Relaxed point defects in Ti8C2N (C2/m)

Each is one defect in a periodic cell, named by the atoms that it adds and removes. Nearby atoms may have rearranged, and its site needn't be the most stable one. Unless it was free, the lattice is the bulk crystal's, which may come from another functional.

Ta in place of one Ti atom (C12N6TaTi47), relaxed in r2SCAN:
66
Lattice="9.5002 0 0.0091 -4.6342 -3.5409 -9.074 0.1159 7.0819 -9.0695" pbc="T T T"
Ta -0.84 3.541 -17.009
C 1.298 3.541 -16.992
Ti 3.321 3.541 -16.948
Ti -2.924 3.54 -14.794
Ti -0.81 1.461 -14.684
Ti 3.934 2.076 -14.686
C -0.881 3.541 -14.739
Ti 1.223 3.541 -14.719
N 4.92 3.541 -13.599
C -3.523 0.001 -12.465
Ti 3.876 0 -12.47
Ti 1.158 1.462 -12.517
Ti 5.906 2.077 -12.512
Ti -0.876 3.539 -12.479
C 1.228 3.541 -12.46
Ti 5.909 5.005 -12.513
Ti 1.16 5.619 -12.517
Ti -1.488 0.001 -12.419
Ti 3.262 3.537 -12.412
Ti 1.778 0.003 -10.257
Ti 6.528 3.538 -10.253
Ti 3.876 -2.077 -10.153
Ti -0.864 -1.459 -10.163
C 3.813 0 -10.207
Ti 5.913 0 -10.196
C -0.938 3.54 -10.213
Ti 1.162 3.541 -10.203
Ti 3.887 5 -10.158
Ti -0.875 5.617 -10.158
Ti -0.871 1.462 -10.15
Ti 3.879 2.078 -10.145
N 0.122 0.004 -9.07
N 4.872 3.537 -9.066
Ti 5.847 -2.085 -7.977
Ti 1.106 -1.459 -7.986
Ti 1.108 1.47 -7.982
Ti 5.858 2.071 -7.978
Ti 5.857 5 -7.982
Ti 1.097 5.626 -7.982
Ti -1.537 -0.038 -7.883
Ti 3.821 0.001 -7.935
C 5.926 -0.007 -7.922
Ti -0.929 3.54 -7.941
C 1.175 3.548 -7.926
Ti 3.212 3.579 -7.879
Ti 1.718 0.001 -5.718
C 3.752 0.001 -5.674
Ti 5.852 0 -5.657
Ti 1.103 3.542 -5.662
Ti 6.468 3.541 -5.714
C 8.503 3.539 -5.671
Ti 3.818 -2.076 -5.615
Ti -0.926 -1.461 -5.614
Ti -0.928 1.463 -5.627
Ti 3.822 2.078 -5.623
N 0.058 0.004 -4.534
N 4.806 3.537 -4.53
Ti 3.76 0.001 -3.396
C 5.863 0 -3.389
Ti 1.043 1.465 -3.447
Ti 5.793 2.077 -3.444
Ti 7.898 0.003 -3.341
Ti 1.655 0 -1.183
C 3.697 0 -1.151
Ti 5.804 0 -1.138
N 9.491 0 0.006

Ta in place of one C atom (C11N6TaTi48, net moment 1.5 μB), relaxed in r2SCAN:
66
Lattice="9.5002 0 0.0091 -4.6342 -3.5409 -9.074 0.1159 7.0819 -9.0695" pbc="T T T"
C 1.352 3.547 -17.119
Ti -0.768 3.554 -17.144
Ti 3.406 3.548 -16.983
Ti -3.103 3.577 -14.91
Ti 1.647 3.553 -14.946
Ti -0.874 1.229 -14.829
Ti 3.954 2.078 -14.677
Ta -0.585 3.539 -14.263
N 4.9 3.537 -13.558
Ti 1.065 1.497 -12.577
C 1.06 3.538 -12.585
Ti 1.079 5.581 -12.594
C -3.521 0.01 -12.46
Ti 3.872 0.006 -12.462
Ti 5.976 2.09 -12.536
Ti 5.95 4.984 -12.529
Ti -1.492 -0.039 -12.407
Ti 3.2 3.535 -12.431
Ti -1.039 3.551 -11.946
Ti 1.765 0.054 -10.283
Ti 3.894 -2.055 -10.166
Ti -0.874 -1.471 -10.17
C 3.802 0.012 -10.219
Ti 5.905 0.032 -10.2
Ti 3.868 2.081 -10.185
Ti 6.469 3.55 -10.182
Ti 3.847 4.993 -10.163
Ti -0.892 1.449 -10.11
Ti 1.169 3.523 -10.143
Ti -0.854 5.633 -10.1
C -0.961 3.544 -9.958
N 0.121 -0.012 -9.089
N 4.826 3.543 -9.065
Ti -3.585 -2.049 -8.042
Ti 1.117 -1.463 -8.024
Ti 3.81 0.004 -7.959
Ti 1.074 1.444 -7.967
Ti 5.809 2.08 -7.956
Ti 5.808 5.022 -7.967
Ti 1.176 5.599 -7.998
C 5.906 0.016 -7.932
Ti -1.556 0.091 -7.922
Ti 3.188 3.408 -7.905
Ti -0.933 3.547 -7.86
C 1.164 3.525 -7.884
Ti -0.952 -1.234 -5.791
Ti 1.723 0.044 -5.734
C 3.753 -0.022 -5.68
Ti 5.848 0.021 -5.678
Ti 6.466 3.518 -5.71
Ti 3.834 -2.073 -5.613
Ti -0.958 1.5 -5.602
Ti 3.808 2.034 -5.61
Ti 1.098 3.496 -5.65
C 8.497 3.563 -5.631
N 0.051 0.033 -4.55
N 4.795 3.504 -4.533
Ti 3.766 -0.004 -3.41
C 5.873 -0.016 -3.408
Ti 1.031 1.463 -3.443
Ti 5.796 2.072 -3.44
Ti 7.902 -0.01 -3.333
Ti 1.668 -0.031 -1.246
C 3.707 -0.011 -1.19
Ti 5.815 -0.025 -1.157
N 0.065 0.013 -0.021

Ta in place of one N atom (C12N5TaTi48), relaxed in r2SCAN:
66
Lattice="9.5002 0 0.0091 -4.6342 -3.5409 -9.074 0.1159 7.0819 -9.0695" pbc="T T T"
Ti -0.762 3.229 -17.106
Ti 3.197 3.383 -17.025
C 1.238 3.483 -17.035
C -0.959 3.586 -14.867
Ti 3.906 2.06 -14.754
Ti -3.002 3.5 -14.841
Ti -0.86 1.452 -14.684
Ti 1.178 3.483 -14.747
N 4.873 3.527 -13.63
Ti 1.114 1.452 -12.579
C -3.538 -0.015 -12.459
Ti 3.853 0.014 -12.493
Ti 5.887 2.05 -12.542
Ti -0.909 3.54 -12.504
C 1.199 3.529 -12.495
Ti 5.858 4.97 -12.544
Ti 1.185 5.598 -12.492
Ti -1.501 -0.059 -12.421
Ti 3.232 3.458 -12.449
Ti 3.628 -2.037 -10.257
Ti 1.739 0.076 -10.309
Ti 6.516 3.523 -10.273
C 3.766 0 -10.246
Ti 5.889 -0.039 -10.194
Ti -0.862 1.476 -10.224
Ti 3.865 2.058 -10.185
C -0.949 3.545 -10.246
Ti 1.157 3.512 -10.245
Ti 3.867 4.948 -10.205
Ti -0.861 5.597 -10.175
Ti -0.883 -1.485 -10.117
N 0.132 0.032 -9.094
N 4.852 3.489 -9.099
Ta 5.183 -2.292 -8.145
Ti 1.013 -1.5 -7.989
Ti 1.151 1.461 -8.025
Ti 5.771 2.004 -8.022
Ti -0.945 3.477 -7.969
Ti 5.815 4.92 -8.003
Ti 1.125 5.529 -8.009
C 5.939 -0.146 -7.915
Ti 3.76 0.041 -7.947
Ti -1.44 0.404 -7.885
C 1.161 3.517 -7.946
Ti 3.204 3.515 -7.894
Ti -2.16 -1.767 -7.543
Ti 6.444 3.48 -5.758
C 3.719 -0.022 -5.683
Ti 5.825 -0.018 -5.657
Ti 1.699 0.066 -5.719
Ti 1.093 3.518 -5.661
C 8.49 3.54 -5.681
Ti 3.707 -2.099 -5.635
Ti 3.811 2.06 -5.628
Ti -0.801 -1.448 -5.493
Ti -0.934 1.484 -5.54
N 4.787 3.515 -4.559
N 0.09 0.033 -4.482
Ti 5.782 2.052 -3.465
Ti 3.729 -0.003 -3.413
C 5.841 -0.033 -3.414
Ti 1.007 1.451 -3.36
Ti 7.877 -0.07 -3.327
Ti 5.754 -0.099 -1.188
C 3.668 -0.033 -1.18
Ti 1.633 -0.025 -1.141
